Relaxed structures: TaWMo4

Biaxial strain was applied to TaWMo4 in the (010) plane. Positive strain is tensile. Indices refer to the conventional cell of the ordered crystal (Cmmm). On the tetragonal axes of the simpler crystal in which Ta and W aren't told apart, (010) is of the type {001}. The atoms and the rest of the lattice relaxed, so that the only stress is the imposed one.

TaWMo4 (Cmmm), relaxed in AM05 (VASP):
{"group": "Cmmm", "cell": {"a": 4.451, "b": 9.459, "c": 4.446}, "sites": [["Mo", "4i", 0, 0.3314, 0], ["Mo", "4j", 0, 0.1682, 0.5], ["Ta", "2a", 0, 0, 0], ["W", "2c", 0, 0.5, 0.5]]}

TaWMo4 (Cmmm), relaxed in TM (VASP):
{"group": "Cmmm", "cell": {"a": 4.483, "b": 9.532, "c": 4.481}, "sites": [["Mo", "4i", 0, 0.3312, 0], ["Mo", "4j", 0, 0.1683, 0.5], ["Ta", "2a", 0, 0, 0], ["W", "2c", 0, 0.5, 0.5]]}

TaWMo4 (Cmmm), relaxed in rev-vdW-DF2 (CP2K):
{"group": "Cmmm", "cell": {"a": 4.486, "b": 9.536, "c": 4.483}, "sites": [["Mo", "4i", 0, 0.3315, 0], ["Mo", "4j", 0, 0.1681, 0.5], ["Ta", "2a", 0, 0, 0], ["W", "2c", 0, 0.5, 0.5]]}

TaWMo4 (Cmmm), -1% biaxial strain in the (010) plane, relaxed in r2SCAN (our DFT code):
{"group": "Cmmm", "cell": {"a": 4.443, "b": 9.607, "c": 4.441}, "sites": [["Mo", "4i", 0, 0.331, 0], ["Mo", "4j", 0, 0.1683, 0.5], ["Ta", "2a", 0, 0, 0], ["W", "2c", 0, 0.5, 0.5]]}

TaWMo4 (Cmmm), -1% biaxial strain in the (010) plane, relaxed in PBEsol (our DFT code):
{"group": "Cmmm", "cell": {"a": 4.417, "b": 9.55, "c": 4.412}, "sites": [["Mo", "4i", 0, 0.3312, 0], ["Mo", "4j", 0, 0.1682, 0.5], ["Ta", "2a", 0, 0, 0], ["W", "2c", 0, 0.5, 0.5]]}

TaWMo4 (Cmmm), -1% biaxial strain in the (010) plane, relaxed in HSE06 (our DFT code):
{"group": "Cmmm", "cell": {"a": 4.428, "b": 9.563, "c": 4.429}, "sites": [["Mo", "4i", 0, 0.3304, 0], ["Mo", "4j", 0, 0.1688, 0.5], ["Ta", "2a", 0, 0, 0], ["W", "2c", 0, 0.5, 0.5]]}

TaWMo4 (Cmmm), -2% biaxial strain in the (010) plane, relaxed in r2SCAN (our DFT code):
{"group": "Cmmm", "cell": {"a": 4.398, "b": 9.678, "c": 4.396}, "sites": [["Mo", "4i", 0, 0.3309, 0], ["Mo", "4j", 0, 0.1683, 0.5], ["Ta", "2a", 0, 0, 0], ["W", "2c", 0, 0.5, 0.5]]}

TaWMo4 (Cmmm), -2% biaxial strain in the (010) plane, relaxed in PBEsol (our DFT code):
{"group": "Cmmm", "cell": {"a": 4.373, "b": 9.625, "c": 4.367}, "sites": [["Mo", "4i", 0, 0.3311, 0], ["Mo", "4j", 0, 0.1683, 0.5], ["Ta", "2a", 0, 0, 0], ["W", "2c", 0, 0.5, 0.5]]}

TaWMo4 (Cmmm), -2% biaxial strain in the (010) plane, relaxed in HSE06 (our DFT code):
{"group": "Cmmm", "cell": {"a": 4.383, "b": 9.631, "c": 4.384}, "sites": [["Mo", "4i", 0, 0.3302, 0], ["Mo", "4j", 0, 0.1689, 0.5], ["Ta", "2a", 0, 0, 0], ["W", "2c", 0, 0.5, 0.5]]}

TaWMo4 (Cmmm), -3% biaxial strain in the (010) plane, relaxed in r2SCAN (our DFT code):
{"group": "Cmmm", "cell": {"a": 4.353, "b": 9.756, "c": 4.351}, "sites": [["Mo", "4i", 0, 0.3307, 0], ["Mo", "4j", 0, 0.1683, 0.5], ["Ta", "2a", 0, 0, 0], ["W", "2c", 0, 0.5, 0.5]]}

TaWMo4 (Cmmm), -3% biaxial strain in the (010) plane, relaxed in PBEsol (our DFT code):
{"group": "Cmmm", "cell": {"a": 4.328, "b": 9.708, "c": 4.322}, "sites": [["Mo", "4i", 0, 0.3309, 0], ["Mo", "4j", 0, 0.1682, 0.5], ["Ta", "2a", 0, 0, 0], ["W", "2c", 0, 0.5, 0.5]]}

TaWMo4 (Cmmm), -3% biaxial strain in the (010) plane, relaxed in AM05 (VASP):
{"group": "Cmmm", "cell": {"a": 4.317, "b": 9.684, "c": 4.313}, "sites": [["Mo", "4i", 0, 0.331, 0], ["Mo", "4j", 0, 0.1682, 0.5], ["Ta", "2a", 0, 0, 0], ["W", "2c", 0, 0.5, 0.5]]}

TaWMo4 (Cmmm), -3% biaxial strain in the (010) plane, relaxed in r2SCAN+SOC (our DFT code):
{"group": "Cmmm", "cell": {"a": 4.355, "b": 9.759, "c": 4.35}, "sites": [["Mo", "4i", 0, 0.3308, 0], ["Mo", "4j", 0, 0.1683, 0.5], ["Ta", "2a", 0, 0, 0], ["W", "2c", 0, 0.5, 0.5]]}

TaWMo4 (Cmmm), -3% biaxial strain in the (010) plane, relaxed in TM (VASP):
{"group": "Cmmm", "cell": {"a": 4.348, "b": 9.76, "c": 4.347}, "sites": [["Mo", "4i", 0, 0.3308, 0], ["Mo", "4j", 0, 0.1683, 0.5], ["Ta", "2a", 0, 0, 0], ["W", "2c", 0, 0.5, 0.5]]}

TaWMo4 (Cmmm), -3% biaxial strain in the (010) plane, relaxed in HSE06 (our DFT code):
{"group": "Cmmm", "cell": {"a": 4.339, "b": 9.72, "c": 4.339}, "sites": [["Mo", "4i", 0, 0.3301, 0], ["Mo", "4j", 0, 0.1689, 0.5], ["Ta", "2a", 0, 0, 0], ["W", "2c", 0, 0.5, 0.5]]}

TaWMo4 (Cmmm), -3% biaxial strain in the (010) plane, relaxed in rev-vdW-DF2 (CP2K):
{"group": "Cmmm", "cell": {"a": 4.351, "b": 9.762, "c": 4.348}, "sites": [["Mo", "4i", 0, 0.3311, 0], ["Mo", "4j", 0, 0.1681, 0.5], ["Ta", "2a", 0, 0, 0], ["W", "2c", 0, 0.5, 0.5]]}

TaWMo4 (Cmmm), -3% biaxial strain in the (010) plane, other dimensions held, relaxed in r2SCAN (our DFT code):
{"group": "Cmmm", "cell": {"a": 4.353, "b": 9.54, "c": 4.351}, "sites": [["Mo", "4i", 0, 0.331, 0], ["Mo", "4j", 0, 0.1683, 0.5], ["Ta", "2a", 0, 0, 0], ["W", "2c", 0, 0.5, 0.5]]}

TaWMo4 (Cmmm), -3% biaxial strain in the (010) plane, other dimensions held, relaxed in PBEsol (our DFT code):
{"group": "Cmmm", "cell": {"a": 4.328, "b": 9.482, "c": 4.322}, "sites": [["Mo", "4i", 0, 0.3312, 0], ["Mo", "4j", 0, 0.1682, 0.5], ["Ta", "2a", 0, 0, 0], ["W", "2c", 0, 0.5, 0.5]]}

TaWMo4 (Cmmm), -3% biaxial strain in the (010) plane, other dimensions held, relaxed in HSE06 (our DFT code):
{"group": "Cmmm", "cell": {"a": 4.339, "b": 9.501, "c": 4.339}, "sites": [["Mo", "4i", 0, 0.3304, 0], ["Mo", "4j", 0, 0.1688, 0.5], ["Ta", "2a", 0, 0, 0], ["W", "2c", 0, 0.5, 0.5]]}
